Relaxed structures: Hf4MoC3N2

In Hf4MoC3N2, one N atom in 6 was replaced by B or O. All runs used one cell of 30 atoms, in which the atoms and the lattice relaxed.

B substituting for N in Hf4MoC3N2 (R-3m), 1 in 6, relaxed in r2SCAN:
30
Lattice="4.8456 -2.7976 0 0 5.5952 0 1.6151 0.9325 13.0787" pbc="T T T"
C 1.615 0.932 1.208
C 4.845 0.932 1.208
C 3.231 3.73 1.208
Hf 4.838 -0.937 2.499
Hf 3.237 1.861 2.498
Hf 1.615 4.671 2.498
N 3.23 0 3.856
B 1.615 2.798 3.873
N 4.846 2.798 3.856
Hf 1.615 0.921 5.227
Hf 4.836 0.938 5.227
Hf 3.24 3.736 5.228
C 4.846 -0.932 6.576
C 3.23 1.865 6.576
C 1.615 4.662 6.576
Hf 3.23 0.001 7.848
Hf 4.846 2.797 7.848
Hf 1.615 2.797 7.855
N 1.615 0.937 9.221
N 4.85 0.93 9.221
N 3.226 3.728 9.223
Hf 4.848 -0.931 10.602
Hf 3.231 1.862 10.602
Hf 1.613 4.665 10.602
C 3.231 0.002 11.83
C 1.614 2.797 11.832
C 4.847 2.797 11.83
Mo 3.231 3.731 13.031
Mo 1.615 0.932 13.067
Mo 4.845 0.932 13.067

B substituting for N in Hf4MoC3N2 (R-3m), 1 in 6, relaxed in PBEsol:
30
Lattice="4.8132 -2.779 0.0001 -0.0001 5.5578 0.0001 1.6046 0.9264 12.9959" pbc="T T T"
C 1.604 0.929 1.191
C 4.815 0.925 1.191
C 3.206 3.704 1.191
Hf 4.799 -0.934 2.486
Hf 3.222 1.845 2.487
Hf 1.604 4.647 2.487
N 3.209 0 3.829
B 1.604 2.779 3.845
N 4.813 2.779 3.829
Hf 1.604 0.908 5.198
Hf 4.797 0.935 5.198
Hf 3.225 3.714 5.199
C 4.814 -0.926 6.53
C 3.207 1.853 6.53
C 1.604 4.63 6.53
Hf 3.209 0.001 7.806
Hf 1.604 2.779 7.809
Hf 4.814 2.779 7.806
N 1.604 0.931 9.166
N 4.817 0.924 9.166
N 3.205 3.703 9.169
Hf 4.816 -0.925 10.523
Hf 3.209 1.85 10.523
Hf 1.602 4.633 10.523
C 3.209 0.002 11.77
C 1.604 2.778 11.772
C 4.815 2.778 11.77
Mo 1.604 0.925 12.981
Mo 4.812 0.927 12.981
Mo 3.211 3.706 12.951

O substituting for N in Hf4MoC3N2 (R-3m), 1 in 6, relaxed in r2SCAN:
30
Lattice="4.8343 -2.7911 0 0 5.5822 0 1.6116 0.9304 13.0326" pbc="T T T"
Mo 1.614 2.792 0.032
C 1.611 0.943 1.252
C 4.845 0.924 1.253
C 3.212 3.715 1.253
Hf 4.784 -0.96 2.429
Hf 3.274 1.831 2.43
Hf 1.611 4.711 2.43
N 3.223 0 3.841
O 1.612 2.791 3.846
N 4.834 2.791 3.841
Hf 3.264 3.745 5.25
Hf 1.612 0.883 5.251
Hf 4.793 0.954 5.251
C 4.838 -0.929 6.513
C 3.22 1.862 6.513
C 1.611 4.649 6.513
Hf 3.223 0 7.819
Hf 1.611 2.791 7.798
Hf 4.834 2.791 7.819
N 1.611 0.928 9.198
N 4.832 0.932 9.198
N 3.225 3.723 9.197
Hf 4.832 -0.932 10.56
Hf 3.221 1.866 10.56
Hf 1.615 4.648 10.56
C 3.223 -0.001 11.788
C 1.613 2.792 11.79
C 4.833 2.792 11.788
Mo 1.612 0.929 13.016
Mo 4.833 0.931 13.016

O substituting for N in Hf4MoC3N2 (R-3m), 1 in 6, relaxed in PBEsol:
30
Lattice="4.8038 -2.7735 0 0 5.547 0 1.6014 0.9245 12.949" pbc="T T T"
Mo 1.603 2.775 0.031
C 1.601 0.935 1.229
C 4.813 0.919 1.229
C 3.194 3.693 1.229
Hf 4.756 -0.952 2.425
Hf 3.251 1.821 2.426
Hf 1.601 4.678 2.426
N 3.203 0 3.815
O 1.602 2.774 3.816
N 4.804 2.774 3.815
Hf 1.601 0.879 5.21
Hf 4.764 0.947 5.21
Hf 3.243 3.721 5.209
C 4.807 -0.923 6.471
C 3.2 1.85 6.471
C 1.601 4.619 6.471
Hf 3.203 0 7.774
Hf 1.601 2.774 7.754
Hf 4.804 2.774 7.774
N 1.601 0.922 9.141
N 4.802 0.926 9.141
N 3.205 3.699 9.14
Hf 4.802 -0.926 10.484
Hf 3.201 1.854 10.484
Hf 1.604 4.619 10.484
C 3.203 -0.002 11.726
C 1.603 2.774 11.727
C 4.803 2.774 11.726
Mo 1.601 0.923 12.935
Mo 4.802 0.926 12.935
